Relaxed structures: C2/m Al2O3(100) on F-43m BeTe(110)

4 cells of Al2O3(100) on 3 of BeTe(110), with [001] along [001]; the film is strained by +3.1% and +0.6% in the plane and −1.7% along its normal. The learned potential PET-MAD placed the film on the substrate, for up to three pairs of terminations. DFT then relaxed up to 6 Å on each side of the interface, with the rest of the substrate held and the rest of the film rigid, and the same atoms of each slab alone.

The strained slab of C2/m Al2O3(100) alone (64 Al and 96 O atoms), relaxed in r2SCAN+rVV10:
160
Lattice="0 5.6448 0 -11.9745 0 0 0 0 34.56" pbc="T T F"
O -10.497 2.864 6.988
O -7.504 2.864 6.988
O -4.51 2.864 6.988
O -1.516 2.864 6.988
O -10.497 5.303 6.964
O -7.503 5.302 6.964
O -4.51 5.302 6.964
O -1.516 5.302 6.964
Al -9 4.088 7.209
Al -6.007 4.088 7.209
Al -3.013 4.088 7.209
Al -0.019 4.088 7.209
Al -10.497 1.255 7.775
Al -7.503 1.255 7.775
Al -4.51 1.255 7.775
Al -1.516 1.255 7.775
O -9 1.237 8.748
O -6.006 1.236 8.748
O -3.013 1.236 8.749
O -0.019 1.237 8.748
O -9 4.109 9.018
O -6.007 4.11 9.018
O -3.013 4.11 9.018
O -0.019 4.11 9.018
Al -10.497 4.072 9.941
Al -7.503 4.072 9.941
Al -4.51 4.072 9.941
Al -1.516 4.072 9.942
Al -9 1.341 10.622
Al -6.007 1.341 10.623
Al -3.013 1.341 10.623
Al -0.019 1.341 10.623
O -10.497 2.494 10.691
O -7.504 2.494 10.691
O -4.51 2.493 10.69
O -1.516 2.494 10.691
O -10.497 5.631 10.809
O -7.503 5.631 10.809
O -4.51 5.631 10.809
O -1.516 5.631 10.809
O -9 1.174 12.541
O -6.006 1.174 12.541
O -3.013 1.174 12.541
O -0.019 1.174 12.541
O -9 4.29 12.674
O -6.007 4.29 12.674
O -3.013 4.29 12.674
O -0.019 4.29 12.674
Al -10.497 5.455 12.705
Al -7.503 5.455 12.705
Al -4.51 5.455 12.705
Al -1.516 5.455 12.705
Al -9 2.717 13.461
Al -6.006 2.717 13.461
Al -3.012 2.717 13.461
Al -0.019 2.717 13.461
O -10.496 2.663 14.4
O -7.503 2.663 14.4
O -4.509 2.663 14.4
O -1.516 2.663 14.4
O -10.495 5.58 14.554
O -7.501 5.58 14.554
O -4.508 5.58 14.554
O -1.514 5.58 14.554
Al -8.998 5.527 15.494
Al -6.005 5.527 15.494
Al -3.011 5.527 15.494
Al -0.017 5.527 15.494
Al -10.495 2.789 16.249
Al -7.501 2.789 16.249
Al -4.507 2.789 16.249
Al -1.514 2.789 16.249
O -8.997 3.954 16.281
O -6.004 3.954 16.281
O -3.01 3.954 16.281
O -0.017 3.954 16.281
O -8.997 1.425 16.413
O -6.004 1.425 16.413
O -3.01 1.425 16.413
O -0.016 1.425 16.413
O -10.497 2.608 18.148
O -7.503 2.608 18.148
O -4.51 2.608 18.148
O -1.516 2.608 18.148
O -10.497 0.079 18.281
O -7.503 0.079 18.281
O -4.51 0.079 18.281
O -1.516 0.079 18.281
Al -9 1.244 18.312
Al -6.006 1.244 18.312
Al -3.013 1.244 18.312
Al -0.019 1.244 18.312
Al -10.497 4.151 19.067
Al -7.503 4.151 19.067
Al -4.509 4.151 19.067
Al -1.516 4.151 19.067
O -9 4.098 20.007
O -6.006 4.098 20.007
O -3.012 4.098 20.007
O -0.019 4.098 20.007
O -8.998 1.369 20.161
O -6.005 1.369 20.161
O -3.011 1.369 20.161
O -0.017 1.369 20.161
Al -10.495 1.316 21.1
Al -7.501 1.316 21.1
Al -4.508 1.316 21.1
Al -1.514 1.316 21.1
Al -8.998 4.223 21.856
Al -6.004 4.223 21.856
Al -3.011 4.223 21.856
Al -0.017 4.223 21.856
O -10.494 5.388 21.888
O -7.501 5.388 21.888
O -4.507 5.388 21.888
O -1.513 5.388 21.888
O -10.494 2.859 22.02
O -7.5 2.859 22.02
O -4.507 2.859 22.02
O -1.513 2.859 22.02
O -8.998 4.049 23.747
O -6.004 4.049 23.747
O -3.011 4.049 23.747
O -0.017 4.049 23.747
O -8.998 1.541 23.859
O -6.005 1.541 23.859
O -3.011 1.541 23.859
O -0.018 1.541 23.859
Al -10.495 2.694 23.941
Al -7.502 2.694 23.941
Al -4.508 2.694 23.941
Al -1.514 2.694 23.941
Al -8.998 5.607 24.614
Al -6.004 5.607 24.614
Al -3.01 5.607 24.614
Al -0.017 5.607 24.614
O -10.494 5.571 25.536
O -7.501 5.571 25.536
O -4.507 5.571 25.536
O -1.514 5.571 25.536
O -10.495 2.799 25.813
O -7.502 2.799 25.813
O -4.508 2.799 25.813
O -1.514 2.799 25.813
Al -8.998 2.782 26.787
Al -6.005 2.782 26.787
Al -3.011 2.782 26.787
Al -0.017 2.782 26.787
Al -10.495 5.594 27.348
Al -7.501 5.594 27.348
Al -4.508 5.594 27.348
Al -1.514 5.594 27.348
O -8.999 1.171 27.574
O -6.006 1.171 27.574
O -3.012 1.171 27.574
O -0.018 1.171 27.574
O -8.998 4.384 27.597
O -6.005 4.384 27.597
O -3.011 4.384 27.597
O -0.018 4.384 27.597
